Relaxed surfaces of Ta2Si2N5 (P63/mmc)

Miller indices refer to the conventional cell with roughly a = 3.0 Å, c = 25.6 Å. A slab's termination, or an adsorbate's site, needn't be the most stable one. Unless it was free, the lattice is the bulk crystal's, which may come from another functional.

A (0001) slab (10 N, 4 Si and 4 Ta atoms, net moment 0.6 μB), relaxed in RPBE:
18
Lattice="2.9488 0 0 -1.4744 2.5537 0 0 0 37.6661" pbc="T T F"
N 0 1.702 6.516
Si 1.474 0.851 7.024
N 1.474 0.851 8.78
Ta 0 0 10.051
N 1.474 0.851 11.5
Ta 0 0 12.95
N 1.474 0.851 14.22
Si 1.474 0.851 15.977
N 0 1.702 16.485
N 1.474 0.851 21.181
Si 0 1.702 21.689
N 0 1.702 23.446
Ta 0 0 24.716
N 0 1.702 26.166
Ta 0 0 27.615
N 0 1.702 28.886
Si 0 1.702 30.642
N 1.474 0.851 31.15

A (0001) slab with O added as an adsorbate (70 N, 1 O, 28 Si and 28 Ta atoms, net moment 3.9 μB), relaxed in RPBE with the first 63 atoms held:
127
Lattice="-1.4744 7.6611 0 -7.3719 2.5537 0 0 0 37.6661" pbc="T T F"
N -2.949 1.702 5.201
N -7.372 4.256 5.201
N -4.423 4.256 5.201
N -1.474 4.256 5.201
N -5.898 6.81 5.201
N -2.949 6.81 5.201
N -7.372 9.364 5.201
Si -1.474 0.851 5.709
Si -5.898 3.405 5.709
Si -2.949 3.405 5.709
Si -7.372 5.959 5.709
Si -4.423 5.959 5.709
Si -1.474 5.959 5.709
Si -5.898 8.512 5.709
N -1.474 0.851 7.465
N -5.898 3.405 7.465
N -2.949 3.405 7.465
N -7.372 5.959 7.465
N -4.423 5.959 7.465
N -1.474 5.959 7.465
N -5.898 8.512 7.465
Ta 0 0 8.736
Ta -4.423 2.554 8.736
Ta -1.474 2.554 8.736
Ta -5.898 5.107 8.736
Ta -2.949 5.107 8.736
Ta -7.372 7.661 8.736
Ta -4.423 7.661 8.736
N -1.474 0.851 10.185
N -5.898 3.405 10.185
N -2.949 3.405 10.185
N -7.372 5.959 10.185
N -4.423 5.959 10.185
N -1.474 5.959 10.185
N -5.898 8.512 10.185
Ta 0 0 11.635
Ta -4.423 2.554 11.635
Ta -1.474 2.554 11.635
Ta -5.898 5.107 11.635
Ta -2.949 5.107 11.635
Ta -7.372 7.661 11.635
Ta -4.423 7.661 11.635
N -1.474 0.851 12.905
N -5.898 3.405 12.905
N -2.949 3.405 12.905
N -7.372 5.959 12.905
N -4.423 5.959 12.905
N -1.474 5.959 12.905
N -5.898 8.512 12.905
Si -1.474 0.851 14.662
Si -5.898 3.405 14.662
Si -2.949 3.405 14.662
Si -7.372 5.959 14.662
Si -4.423 5.959 14.662
Si -1.474 5.959 14.662
Si -5.898 8.512 14.662
N -2.949 1.702 15.17
N -7.372 4.256 15.17
N -4.423 4.256 15.17
N -1.474 4.256 15.17
N -5.898 6.81 15.17
N -2.949 6.81 15.17
N -7.372 9.364 15.17
N -1.443 0.791 19.866
N -5.864 3.345 19.866
N -2.916 3.346 19.87
N -7.34 5.9 19.866
N -4.391 5.899 19.87
N -1.442 5.899 19.87
N -5.865 8.453 19.867
Si -2.916 1.642 20.375
Si -7.339 4.197 20.369
Si -4.39 4.196 20.378
Si -1.442 4.197 20.378
Si -5.865 6.751 20.376
Si -2.917 6.75 20.378
Si -7.339 9.304 20.375
N -2.916 1.643 22.131
N -7.339 4.197 22.123
N -4.392 4.2 22.134
N -1.443 4.194 22.134
N -5.866 6.75 22.131
N -2.913 6.75 22.134
N -7.339 9.304 22.131
Ta -4.386 2.493 23.403
Ta -1.443 2.496 23.394
Ta -5.863 5.048 23.394
Ta -2.916 5.048 23.41
Ta -7.341 7.606 23.403
Ta -4.394 7.597 23.403
Ta -8.814 10.153 23.393
N -2.917 1.638 24.849
N -7.34 4.196 24.799
N -7.336 9.306 24.85
N -4.387 4.192 24.855
N -1.439 4.201 24.855
N -5.869 6.753 24.85
N -2.921 6.75 24.854
Ta -4.397 2.493 26.302
Ta -1.435 2.491 26.314
Ta -5.87 5.041 26.315
Ta -2.915 5.048 26.32
Ta -7.335 7.598 26.303
Ta -4.389 7.607 26.301
Ta -8.817 10.163 26.314
N -7.337 4.2 27.398
N -2.918 1.637 27.564
N -4.382 4.187 27.571
N -1.435 4.208 27.573
N -2.929 6.749 27.572
N -5.869 6.755 27.565
N -7.334 9.308 27.566
Si -2.896 1.639 29.348
Si -5.884 6.731 29.349
Si -4.413 4.193 29.355
Si -1.425 4.179 29.358
Si -2.91 6.768 29.355
Si -7.348 9.33 29.352
N -2.915 3.345 29.817
N -4.393 5.898 29.818
N -1.443 5.901 29.818
N -5.867 8.453 29.796
N -1.45 0.787 29.867
N -5.859 3.346 29.876
N -7.339 5.903 29.878
Si -7.347 4.19 30.531
O -7.403 4.142 32.114

A (0001) slab (70 N, 28 Si and 28 Ta atoms, net moment 3.5 μB), relaxed in RPBE with the first 63 atoms held:
126
Lattice="-1.4744 7.6611 0 -7.3719 2.5537 0 0 0 37.6661" pbc="T T F"
N -2.949 1.702 5.201
N -7.372 4.256 5.201
N -4.423 4.256 5.201
N -1.474 4.256 5.201
N -5.898 6.81 5.201
N -2.949 6.81 5.201
N -7.372 9.364 5.201
Si -1.474 0.851 5.709
Si -5.898 3.405 5.709
Si -2.949 3.405 5.709
Si -7.372 5.959 5.709
Si -4.423 5.959 5.709
Si -1.474 5.959 5.709
Si -5.898 8.512 5.709
N -1.474 0.851 7.465
N -5.898 3.405 7.465
N -2.949 3.405 7.465
N -7.372 5.959 7.465
N -4.423 5.959 7.465
N -1.474 5.959 7.465
N -5.898 8.512 7.465
Ta 0 0 8.736
Ta -4.423 2.554 8.736
Ta -1.474 2.554 8.736
Ta -5.898 5.107 8.736
Ta -2.949 5.107 8.736
Ta -7.372 7.661 8.736
Ta -4.423 7.661 8.736
N -1.474 0.851 10.185
N -5.898 3.405 10.185
N -2.949 3.405 10.185
N -7.372 5.959 10.185
N -4.423 5.959 10.185
N -1.474 5.959 10.185
N -5.898 8.512 10.185
Ta 0 0 11.635
Ta -4.423 2.554 11.635
Ta -1.474 2.554 11.635
Ta -5.898 5.107 11.635
Ta -2.949 5.107 11.635
Ta -7.372 7.661 11.635
Ta -4.423 7.661 11.635
N -1.474 0.851 12.905
N -5.898 3.405 12.905
N -2.949 3.405 12.905
N -7.372 5.959 12.905
N -4.423 5.959 12.905
N -1.474 5.959 12.905
N -5.898 8.512 12.905
Si -1.474 0.851 14.662
Si -5.898 3.405 14.662
Si -2.949 3.405 14.662
Si -7.372 5.959 14.662
Si -4.423 5.959 14.662
Si -1.474 5.959 14.662
Si -5.898 8.512 14.662
N -2.949 1.702 15.17
N -7.372 4.256 15.17
N -4.423 4.256 15.17
N -1.474 4.256 15.17
N -5.898 6.81 15.17
N -2.949 6.81 15.17
N -7.372 9.364 15.17
N -1.448 0.88 19.796
N -5.871 3.434 19.796
N -2.923 3.434 19.796
N -7.346 5.988 19.796
N -4.397 5.987 19.796
N -1.448 5.987 19.796
N -5.871 8.541 19.796
Si -2.923 1.731 20.303
Si -7.346 4.285 20.303
Si -4.397 4.285 20.303
Si -1.448 4.285 20.303
Si -5.871 6.839 20.304
Si -2.923 6.839 20.303
Si -7.346 9.392 20.303
N -2.922 1.732 22.059
N -7.346 4.286 22.059
N -4.397 4.286 22.059
N -1.448 4.286 22.059
N -5.871 6.839 22.06
N -2.922 6.839 22.059
N -7.346 9.393 22.059
Ta -7.346 2.583 23.329
Ta -4.397 2.583 23.329
Ta -1.448 2.583 23.329
Ta -5.871 5.137 23.329
Ta -2.922 5.137 23.329
Ta -7.346 7.691 23.329
Ta -4.397 7.691 23.329
N -2.922 1.732 24.777
N -7.346 4.286 24.777
N -4.397 4.286 24.777
N -1.448 4.286 24.777
N -5.871 6.84 24.777
N -2.922 6.84 24.777
N -7.346 9.393 24.777
Ta -7.346 2.583 26.225
Ta -4.397 2.583 26.225
Ta -1.448 2.583 26.225
Ta -5.871 5.137 26.225
Ta -2.923 5.137 26.225
Ta -7.345 7.691 26.225
Ta -4.397 7.691 26.225
N -2.923 1.732 27.496
N -7.346 4.286 27.496
N -4.397 4.286 27.496
N -1.448 4.286 27.496
N -5.871 6.84 27.496
N -2.923 6.84 27.495
N -7.345 9.393 27.496
Si -2.922 1.732 29.252
Si -7.346 4.285 29.251
Si -4.397 4.285 29.253
Si -1.448 4.285 29.252
Si -5.871 6.839 29.253
Si -2.923 6.839 29.252
Si -7.346 9.393 29.252
N -1.448 0.881 29.761
N -5.871 3.434 29.761
N -2.922 3.434 29.761
N -7.346 5.988 29.761
N -4.397 5.988 29.761
N -1.448 5.988 29.761
N -5.871 8.542 29.761
